Relaxed surfaces of CuF2 (Pnnm)

Miller indices refer to the conventional cell with roughly a = 4.7 Å, b = 5.0 Å, c = 3.0 Å. A slab's termination, or an adsorbate's site, needn't be the most stable one. Unless it was free, the lattice is the bulk crystal's, which may come from another functional.

A (110) slab (8 Cu and 16 F atoms, net moment 8 μB), relaxed in r2SCAN+rVV10:
24
Lattice="2.9027 0 0 0 6.9606 0 0 0 27.0872" pbc="T T F"
F 0 6.554 7.069
F 1.451 2.021 8.092
Cu 1.451 6.716 8.27
Cu 0 3.226 8.405
F 1.451 4.466 8.529
F 0 6.87 9.554
F 0 2.935 10.584
F 1.451 5.286 11.59
Cu 1.451 3.062 11.849
Cu 0 6.544 11.752
F 1.451 0.833 11.971
F 0 3.188 13.103
F 0 6.242 13.984
F 1.451 1.637 15.116
Cu 1.451 6.368 15.238
Cu 0 2.885 15.335
F 1.451 4.143 15.497
F 0 6.495 16.503
F 0 2.559 17.533
F 1.451 4.963 18.559
Cu 0 6.204 18.682
Cu 1.451 2.714 18.817
F 1.451 0.448 18.996
F 0 2.876 20.018

A (210) slab (10 Cu and 20 F atoms, net moment 10 μB), relaxed in r2SCAN+rVV10 with the first 12 atoms held:
30
Lattice="2.9027 0 0 0 11.1959 0 0 0 25.6488" pbc="T T F"
Cu 1.451 0.768 10.867
F 1.451 2.939 11.39
F 0 7.678 11.795
Cu 0 4.076 11.947
F 0 0.474 12.099
F 1.451 5.213 12.504
Cu 1.451 7.385 13.027
F 1.451 9.556 13.55
F 0 3.099 13.955
Cu 0 10.693 14.107
F 0 7.091 14.259
F 1.451 0.634 14.664
F 1.451 0.944 6.967
F 0 5.55 7.482
Cu 0 1.966 7.611
F 1.451 3.101 8.173
Cu 1.451 5.299 8.666
F 1.451 7.54 9.179
F 0 1.015 9.636
Cu 0 8.617 9.791
F 0 5.061 9.938
F 1.451 9.779 10.266
Cu 1.451 2.798 15.208
F 1.451 5.015 15.778
F 0 9.722 16.131
Cu 0 6.166 16.252
F 0 2.541 16.401
F 1.451 7.241 16.898
Cu 1.451 9.479 17.383
F 0 9.38 18.576

A (010) slab (6 Cu and 12 F atoms, net moment 6 μB), relaxed in r2SCAN+rVV10:
18
Lattice="2.9027 0 0 0 4.7768 0 0 0 28.3792" pbc="T T F"
F 1.451 0.898 7.027
Cu 0 0.021 7.861
F 1.451 3.776 8.617
F 0 1.403 9.62
Cu 1.451 2.404 10.391
F 0 3.401 11.171
F 1.451 1.006 12.142
Cu 0 0.012 12.924
F 1.451 3.795 13.708
F 0 1.407 14.671
Cu 1.451 2.401 15.455
F 0 3.395 16.237
F 1.451 1.013 17.208
Cu 0 0.015 17.988
F 1.451 3.792 18.759
F 0 1.388 19.762
Cu 1.451 2.41 20.518
F 0 3.286 21.352

A (100) slab (6 Cu and 12 F atoms, net moment 6 μB), relaxed in r2SCAN+rVV10:
18
Lattice="2.9027 0 0 0 5.0629 0 0 0 28.0593" pbc="T T F"
F 0 3.255 7.029
Cu 1.451 2.563 8.014
F 0 1.694 8.95
F 1.451 4.255 9.471
Cu 0 0.013 10.432
F 1.451 0.83 11.4
F 0 3.352 11.857
Cu 1.451 2.547 12.832
F 0 1.742 13.809
F 1.451 4.274 14.25
Cu 0 0.015 15.227
F 1.451 0.821 16.203
F 0 3.361 16.659
Cu 1.451 2.545 17.627
F 0 1.724 18.588
F 1.451 4.226 19.109
Cu 0 0.032 20.045
F 1.451 0.724 21.03

A (120) slab (10 Cu and 20 F atoms, net moment 10 μB), relaxed in r2SCAN+rVV10 with the first 12 atoms held:
30
Lattice="2.9027 0 0 0 10.8121 0 0 0 25.6032" pbc="T T F"
Cu 1.451 9.366 10.661
F 1.451 7.315 11.544
F 0 2.272 11.736
Cu 0 6.071 11.779
F 0 9.87 11.823
F 1.451 4.827 12.015
Cu 1.451 2.775 12.898
F 1.451 0.723 13.78
F 0 6.492 13.973
Cu 0 10.291 14.016
F 0 3.278 14.06
F 1.451 9.047 14.252
F 1.451 9.703 6.987
F 0 4.686 7.277
Cu 0 8.532 7.306
F 1.451 7.281 7.492
Cu 1.451 5.191 8.378
F 1.451 3.058 9.248
F 0 8.887 9.502
Cu 0 1.857 9.553
F 0 5.673 9.576
F 1.451 0.616 9.726
Cu 1.451 7.015 15.153
F 1.451 4.905 16.05
Cu 0 3.674 16.226
F 0 10.725 16.2
F 0 7.494 16.277
F 1.451 2.478 16.604
Cu 1.451 0.328 17.396
F 0 0.621 18.562

A (110) slab (12 Cu and 24 F atoms, net moment 12 μB), relaxed in r2SCAN+rVV10 with the first 12 atoms held:
36
Lattice="2.9027 0 0 0 6.9606 0 0 0 34.0361" pbc="T T F"
F 0 6.251 14.019
F 1.451 1.62 15.104
Cu 0 2.874 15.281
Cu 1.451 6.354 15.281
F 1.451 4.127 15.457
F 0 6.457 16.543
F 0 2.568 17.493
F 1.451 4.898 18.579
Cu 1.451 2.671 18.755
Cu 0 6.152 18.755
F 1.451 0.445 18.932
F 0 2.775 20.017
F 0 6.563 7.083
F 1.451 2.025 8.081
Cu 1.451 6.722 8.286
Cu 0 3.233 8.386
F 1.451 4.472 8.518
F 0 6.873 9.569
F 0 2.935 10.564
F 1.451 5.286 11.608
Cu 1.451 3.059 11.825
Cu 0 6.543 11.779
F 1.451 0.833 11.979
F 0 3.18 13.08
F 0 5.845 20.956
F 1.451 1.231 22.057
Cu 1.451 5.966 22.211
Cu 0 2.483 22.257
F 1.451 3.739 22.428
F 0 6.09 23.472
F 0 2.152 24.467
F 1.451 4.554 25.518
Cu 0 5.792 25.651
Cu 1.451 2.303 25.751
F 1.451 0.039 25.955
F 0 2.463 26.953
